Tetragonal CaMgAgAlS4 from first principles

CaMgAgAlS4 was derived from Mg2AgAlS4 (I-42m; itself a constructed crystal) by replacing 50% of the Mg by Ca in an ordered pattern.

Our DFT code relaxed the cell in r2SCAN, with our DFT code's soft PAW datasets, plane waves to 500 eV, Gaussian smearing of 0.02 eV. That geometry also served for G0W0@r2SCAN (VASP). A copy was also relaxed with PBEsol (our DFT code).

Computing times, on virtual CPUs of a shared AMD EPYC server
Method | k-points | One run
r2SCAN (our DFT code) | 7×7×7 | 76 s on 1 CPU
PBEsol (our DFT code) | 7×7×7 | 48 s on 1 CPU
r2SCAN+D3(BJ) (our DFT code) | 7×7×7 | 39 s on 1 CPU
v2-sregTM (VASP) | 7×7×7 | not given
TPSSh (VASP) | 4×4×4 | not given
HSE06 (Quantum ESPRESSO) | 4×4×4 | not given
G0W0@r2SCAN (VASP) | 3×3×3 | not given
evGW0@r2SCAN (VASP) | 3×3×3 | not given
One run is the wall time to compute the 8-atom cell from scratch, at fixed geometry with those k-points, plus any analysis of its bands, orbitals and charges, which differs between methods.

The G0W0@r2SCAN gap is rough, as its basis and k-mesh aren't fully converged. The formation energy's elemental references include the S8 molecule.

The crystal is tetragonal (I-4). Its primitive cell in extended XYZ format, in Å:
8
Lattice="-2.9678 2.9678 5.4032 2.9678 -2.9678 5.4032 2.9678 2.9678 -5.4032" pbc="T T T"
Ca 2.968 0 2.702
Mg 0 2.968 2.702
Al 0 0 5.403
S 4.186 1.522 -1.24
S 1.522 1.749 1.24
S -1.218 1.446 4.163
S 1.446 1.218 6.643
Ag 0 0 0

Property | r2SCAN | G0W0@r2SCAN | PBEsol
Band gap (eV) | 2.70 | 3.74 | 2.15
Formation energy (eV/atom) | −1.423 | n/a | −1.213
Volume per atom (Å³) | 23.80 | n/a | 23.27
Mean static permittivity | 7.1 | n/a | 7.6
Bulk modulus (GPa) | n/a | n/a | 58
Harmonic-mean electron mass (m_e) | 0.277 | n/a | 0.253

In r2SCAN the gap is indirect; the valence edge is mainly S p and Ag d; the conduction edge is mainly Ag s and S s. The self-consistent evGW0@r2SCAN in the program VASP gives a band gap of 3.85 eV.

At 0 K, r2SCAN finds no imaginary vibration at the zone centre. Its r2SCAN energy of mixing from Mg2AgAlS4 and Ca2AgAlS4 in the I-42m structure is −4 meV/atom.